Relaxed structures from a DFT study of Sb on P's site in free-standing monolayer phosphorene

They can include metastable forms and reference structures, such as a clean host or a free molecule. Learned potentials proposed many of the starting structures, and made any amorphous part.

A slab (P143Sb, charge -2, net moment 2 μB), relaxed in r2SCAN+rVV10:
144
Lattice="19.7268 0 0 0 27.5215 0 0 0 18" pbc="T T F"
P 9.864 13.343 7.648
P 1.64 16.462 7.641
P 4.93 16.463 7.645
P 8.225 16.458 7.633
P 11.503 16.457 7.63
P 14.796 16.463 7.641
P 18.089 16.463 7.64
P 0.002 17.933 7.637
P 3.283 17.931 7.644
P 6.581 17.926 7.641
P 9.864 17.93 7.628
P 13.146 17.927 7.636
P 16.444 17.929 7.642
P 11.504 21.049 7.649
P 8.227 2.728 7.746
P 11.501 2.727 7.743
P 9.865 4.199 7.743
P 8.225 7.297 7.729
P 11.503 7.297 7.727
P 14.793 7.291 7.75
P 0.002 8.741 7.74
P 3.276 8.745 7.739
P 16.451 8.744 7.737
P 6.578 8.761 7.72
P 9.864 8.767 7.706
P 13.148 8.762 7.716
P 1.641 11.866 7.682
P 4.93 11.872 7.682
P 8.225 11.872 7.67
P 11.503 11.871 7.667
P 14.796 11.871 7.68
P 18.088 11.867 7.681
P 0.002 13.336 7.66
P 3.282 13.336 7.665
P 6.578 13.337 7.66
P 13.148 13.338 7.657
P 16.445 13.335 7.663
P 8.224 21.05 7.652
P 1.642 21.057 7.665
P 4.932 21.05 7.666
P 14.793 21.05 7.662
P 18.088 21.057 7.664
P 0.002 22.526 7.679
P 3.289 22.52 7.691
P 6.579 22.518 7.678
P 9.864 22.519 7.664
P 13.147 22.518 7.673
P 16.438 22.519 7.689
P 1.66 25.647 7.739
P 8.224 25.629 7.705
P 11.504 25.628 7.702
P 18.07 25.647 7.737
P 6.589 27.105 7.744
P 9.864 27.1 7.707
P 13.138 27.106 7.74
P 4.942 2.718 7.797
P 14.784 2.717 7.795
P 3.278 4.167 7.826
P 6.579 4.191 7.771
P 13.147 4.191 7.767
P 16.45 4.166 7.823
P 1.639 7.27 7.775
P 4.933 7.291 7.753
P 18.091 7.271 7.774
P 4.918 25.667 7.761
P 14.807 25.667 7.758
P 3.281 27.141 7.823
P 16.446 27.138 7.819
P 1.65 2.678 7.939
P 18.079 2.678 7.939
P 0.001 4.133 7.891
P 0.002 27.083 7.854
P 13.146 14.18 9.749
P 4.932 15.645 9.741
P 8.226 15.646 9.745
P 11.504 15.647 9.744
P 14.793 15.644 9.738
P 18.087 15.648 9.749
P 3.283 18.746 9.747
P 6.583 18.742 9.742
P 9.865 18.741 9.745
P 13.144 18.741 9.74
P 16.443 18.747 9.743
P 14.79 20.206 9.748
P 6.632 0.398 9.842
P 9.865 0.399 9.823
P 13.096 0.396 9.84
P 8.249 1.875 9.843
P 11.481 1.876 9.842
P 8.231 6.498 9.847
P 11.499 6.499 9.846
P 0.001 9.608 9.831
P 3.286 9.611 9.82
P 6.583 9.613 9.806
P 9.865 9.611 9.811
P 13.144 9.612 9.805
P 16.441 9.611 9.817
P 1.641 11.077 9.802
P 4.933 11.075 9.787
P 8.226 11.08 9.789
P 11.504 11.081 9.789
P 14.792 11.075 9.785
P 18.086 11.077 9.799
P 0.001 14.179 9.762
P 3.284 14.182 9.755
P 6.581 14.181 9.751
P 9.865 14.177 9.757
P 16.442 14.182 9.751
P 1.64 15.648 9.752
P 0.001 18.742 9.754
P 1.639 20.212 9.766
P 4.935 20.206 9.751
P 8.226 20.209 9.753
P 11.504 20.21 9.752
P 18.088 20.212 9.762
P 0.001 23.308 9.809
P 3.299 23.301 9.81
P 6.588 23.315 9.787
P 9.865 23.311 9.787
P 13.139 23.314 9.785
P 16.426 23.301 9.806
P 1.654 24.764 9.816
P 4.94 24.777 9.83
P 8.23 24.782 9.803
P 11.5 24.783 9.803
P 14.786 24.777 9.827
P 18.073 24.763 9.811
P 3.359 0.436 9.945
P 16.368 0.434 9.94
P 5.011 1.868 9.882
P 14.716 1.867 9.879
P 3.305 5.036 9.906
P 6.591 5.03 9.864
P 9.865 5.025 9.855
P 13.137 5.029 9.862
P 16.421 5.037 9.901
P 1.651 6.496 9.9
P 4.949 6.502 9.858
P 14.777 6.502 9.855
P 18.076 6.496 9.897
P 0 5.031 9.96
P 1.809 1.98 10.076
P 17.918 1.978 10.073
Sb 0.001 0.248 10.372

A slab (P143Sb), relaxed in rev-vdW-DF2:
144
Lattice="19.8523 0 0 0 27.2467 0 0 0 18" pbc="T T F"
P 6.614 8.7 7.646
P 9.926 8.703 7.641
P 13.238 8.7 7.645
P 1.653 11.733 7.633
P 4.96 11.737 7.625
P 8.271 11.741 7.618
P 11.581 11.741 7.618
P 14.892 11.737 7.624
P 18.2 11.733 7.633
P 0 13.228 7.625
P 3.305 13.229 7.621
P 6.614 13.232 7.614
P 9.926 13.235 7.611
P 13.238 13.232 7.614
P 16.547 13.229 7.621
P 1.654 16.281 7.618
P 4.961 16.28 7.615
P 8.271 16.278 7.611
P 11.581 16.278 7.611
P 14.891 16.28 7.615
P 18.199 16.281 7.618
P 0 17.776 7.629
P 3.308 17.775 7.627
P 6.617 17.772 7.621
P 9.926 17.772 7.617
P 13.235 17.772 7.62
P 16.545 17.775 7.626
P 4.966 20.815 7.647
P 8.27 20.818 7.642
P 11.582 20.818 7.642
P 14.887 20.815 7.647
P 4.974 2.666 7.734
P 8.273 2.678 7.686
P 11.579 2.678 7.686
P 14.879 2.666 7.734
P 6.616 4.169 7.7
P 9.926 4.172 7.679
P 13.236 4.169 7.7
P 1.65 7.178 7.712
P 4.964 7.199 7.675
P 8.271 7.209 7.657
P 11.581 7.209 7.657
P 14.889 7.199 7.675
P 18.202 7.178 7.712
P 0 8.674 7.68
P 3.298 8.679 7.67
P 16.554 8.68 7.669
P 1.657 20.824 7.654
P 18.196 20.824 7.654
P 0 22.316 7.677
P 3.316 22.313 7.68
P 6.616 22.312 7.66
P 9.926 22.309 7.655
P 13.236 22.312 7.66
P 16.537 22.313 7.68
P 8.271 25.346 7.678
P 11.582 25.346 7.678
P 1.671 25.374 7.715
P 4.948 25.383 7.731
P 14.904 25.383 7.731
P 18.181 25.374 7.714
P 6.625 26.849 7.703
P 9.926 26.839 7.673
P 13.227 26.849 7.703
P 0 4.106 7.836
P 3.3 4.141 7.761
P 16.553 4.14 7.76
P 3.308 26.889 7.788
P 16.544 26.89 7.787
P 1.662 2.626 7.899
P 18.191 2.626 7.898
P 0 26.83 7.872
P 8.272 10.985 9.75
P 11.58 10.985 9.75
P 0 14.011 9.747
P 3.309 14.011 9.744
P 6.617 14.01 9.738
P 9.926 14.009 9.736
P 13.235 14.01 9.738
P 16.544 14.011 9.744
P 1.655 15.503 9.742
P 4.963 15.503 9.74
P 8.272 15.502 9.736
P 11.58 15.502 9.736
P 14.889 15.503 9.739
P 18.198 15.503 9.742
P 9.926 18.532 9.747
P 6.67 0.381 9.824
P 9.926 0.385 9.795
P 13.182 0.381 9.824
P 8.297 1.884 9.807
P 11.555 1.884 9.807
P 6.629 4.965 9.819
P 9.926 4.962 9.8
P 13.224 4.965 9.819
P 4.981 6.466 9.812
P 8.279 6.458 9.791
P 11.574 6.458 9.791
P 14.871 6.466 9.812
P 0 9.488 9.79
P 3.311 9.488 9.782
P 6.62 9.491 9.765
P 9.926 9.492 9.761
P 13.232 9.491 9.765
P 16.542 9.488 9.782
P 1.655 10.98 9.767
P 4.964 10.981 9.757
P 14.888 10.981 9.757
P 18.197 10.98 9.767
P 0 18.533 9.761
P 3.31 18.533 9.758
P 6.621 18.529 9.753
P 13.232 18.529 9.752
P 16.542 18.533 9.758
P 1.655 20.026 9.769
P 4.968 20.023 9.766
P 8.273 20.025 9.761
P 11.58 20.025 9.761
P 14.884 20.023 9.766
P 18.198 20.026 9.769
P 3.331 23.044 9.822
P 16.521 23.044 9.821
P 0 23.063 9.81
P 6.627 23.063 9.796
P 9.926 23.063 9.788
P 13.225 23.063 9.795
P 1.675 24.535 9.802
P 18.177 24.535 9.802
P 4.973 24.554 9.838
P 8.277 24.559 9.8
P 11.575 24.559 9.8
P 14.879 24.554 9.838
P 3.39 0.42 9.93
P 16.462 0.42 9.93
P 5.046 1.881 9.857
P 14.806 1.881 9.856
P 0 4.967 9.918
P 3.334 4.971 9.866
P 16.519 4.971 9.865
P 1.667 6.454 9.856
P 18.186 6.454 9.856
P 1.833 1.996 10.056
P 18.019 1.996 10.055
Sb 0 0.249 10.389
